Relaxed crystal structures

KB3SeO7 (P21/c), relaxed in HSE06:
{"group": "P2_1/c", "cell": {"a": 4.683, "b": 18.61, "c": 8.749, "beta": 101.57}, "sites": [["K", "4e", 0.1313, 0.1019, 0.3837], ["B", "4e", 0.0166, 0.6927, 0.5511], ["B", "4e", 0.0208, 0.7364, 0.808], ["B", "4e", 0.1542, 0.6108, 0.7748], ["Se", "4e", 0.3762, 0.0351, 0.7952], ["O", "4e", 0.0148, 0.2039, 0.1062], ["O", "4e", 0.0289, 0.2482, 0.8518], ["O", "4e", -0.0221, 0.5484, 0.8086], ["O", "4e", 0.0867, 0.6266, 0.6082], ["O", "4e", 0.1036, 0.672, 0.87], ["O", "4e", 0.4283, 0.5462, 0.2391], ["O", "4e", 0.5375, 0.0903, 0.6742]]}

BeAlB3O7 (C2221), relaxed in HSE06:
{"group": "C222_1", "cell": {"a": 10.844, "b": 6.363, "c": 5.111}, "sites": [["Be", "4a", 0.3002, 0, 0], ["B", "4a", 0.7033, 0, 0], ["Al", "4b", 0, 0.7593, 0.25], ["B", "8c", 0.1161, 0.176, 0.2629], ["O", "4b", 0, 0.0478, 0.25], ["O", "8c", 0.2211, 0.0263, 0.2654], ["O", "8c", 0.1218, 0.3102, 0.0243], ["O", "8c", 0.1116, 0.2998, 0.4945]]}

BeGaB3O7 (C2221), relaxed in HSE06:
{"group": "C222_1", "cell": {"a": 10.881, "b": 6.444, "c": 5.181}, "sites": [["Be", "4a", 0.2976, 0, 0], ["B", "4a", 0.7054, 0, 0], ["Ga", "4b", 0, 0.7604, 0.25], ["B", "8c", 0.1172, 0.1795, 0.2628], ["O", "4b", 0, 0.0574, 0.25], ["O", "8c", 0.2196, 0.0273, 0.2663], ["O", "8c", 0.1253, 0.3128, 0.0296], ["O", "8c", 0.1146, 0.3029, 0.4904]]}

BeGaB3O7 (C2/m), relaxed in HSE06:
{"group": "C2/m", "cell": {"a": 6.442, "b": 10.846, "c": 5.189, "beta": 89.28}, "sites": [["Be", "4g", 0, 0.2965, 0], ["B", "4h", 0, 0.2965, 0.5], ["Ga", "4i", 0.7605, 0, 0.2425], ["B", "8j", 0.1782, 0.1175, 0.2542], ["O", "4i", 0.0562, 0, 0.2633], ["O", "8j", 0.0261, 0.2205, 0.2688], ["O", "8j", 0.3165, 0.1203, 0.4784], ["O", "8j", 0.2955, 0.1201, 0.0182]]}

BeGaB3O7 (Pnna), relaxed in HSE06:
{"group": "Pnna", "cell": {"a": 6.457, "b": 5.177, "c": 10.842}, "sites": [["Be", "4c", 0.25, 0, 0.5478], ["B", "4c", 0.25, 0, 0.9545], ["Ga", "4d", 0.0107, 0.25, 0.25], ["B", "8e", 0.4286, 0.2489, 0.3675], ["O", "4d", 0.3067, 0.25, 0.25], ["O", "8e", 0.2762, 0.267, 0.4701], ["O", "8e", 0.5672, 0.4744, 0.3714], ["O", "8e", 0.5457, 0.0136, 0.3691]]}

LaBeB3O7 (Pc), relaxed in HSE06:
{"group": "Pn", "cell": {"a": 10.66, "b": 4.424, "c": 4.295, "beta": 89.97}, "sites": [["La", "2a", 0, 0.2829, 0.98], ["Be", "2a", 0.2489, 0.6737, 0.9652], ["B", "2a", 0.7496, 0.6873, 0.9677], ["B", "2a", 0.3778, 0.173, 0.9617], ["B", "2a", 0.6199, 0.192, 0.9431], ["O", "2a", -0.0015, 0.7007, 0.5636], ["O", "2a", 0.3748, 0.8547, 0.0179], ["O", "2a", 0.6388, 0.8711, 0.0296], ["O", "2a", 0.3643, 0.2241, 0.621], ["O", "2a", 0.6215, 0.2213, 0.6124], ["O", "2a", 0.2216, 0.6219, 0.588], ["O", "2a", 0.7738, 0.6632, 0.6245]]}

BeScB3O7 (C2221), relaxed in HSE06:
{"group": "C222_1", "cell": {"a": 10.939, "b": 6.694, "c": 5.25}, "sites": [["Be", "4a", 0.291, 0, 0], ["B", "4a", 0.7116, 0, 0], ["Sc", "4b", 0, 0.7776, 0.25], ["B", "8c", 0.1206, 0.197, 0.2617], ["O", "4b", 0, 0.0879, 0.25], ["O", "8c", 0.2127, 0.0292, 0.2671], ["O", "8c", 0.1323, 0.3203, 0.031], ["O", "8c", 0.1226, 0.3118, 0.4852]]}

BeGaB3O7 (P21/m), relaxed in HSE06:
{"group": "P2_1/m", "cell": {"a": 6.442, "b": 5.116, "c": 6.366, "beta": 120.16}, "sites": [["Be", "2e", 0.2945, 0.25, 0.2339], ["Ga", "2e", 0.7507, 0.25, 0.9918], ["B", "2e", 0.0475, 0.25, 0.7597], ["B", "4f", 0.2992, 0.0082, 0.6114], ["O", "2e", 0.0352, 0.25, 0.9796], ["O", "2e", 0.2392, 0.25, 0.4614], ["O", "2e", 0.7932, 0.25, 0.5388], ["O", "4f", 0.4471, 0.0088, 0.2353], ["O", "4f", 0.1775, 0.0179, 0.7549]]}

BiBeB3O7 (Pc), relaxed in HSE06:
{"group": "Pn", "cell": {"a": 10.782, "b": 4.418, "c": 4.29, "beta": 90.13}, "sites": [["Bi", "2a", 0, 0.2943, 0.96], ["Be", "2a", 0.244, 0.6732, 1.0326], ["B", "2a", 0.7471, 0.6824, 1.0365], ["B", "2a", 0.3727, 0.1769, 1.0264], ["B", "2a", 0.616, 0.1938, 1.0033], ["O", "2a", 0.9947, 0.7017, 0.6309], ["O", "2a", 0.3695, 0.8575, 0.0955], ["O", "2a", 0.635, 0.8713, 0.0999], ["O", "2a", 0.358, 0.224, 0.6925], ["O", "2a", 0.619, 0.2178, 0.6769], ["O", "2a", 0.2141, 0.6209, 0.6575], ["O", "2a", 0.7728, 0.6587, 0.6962]]}
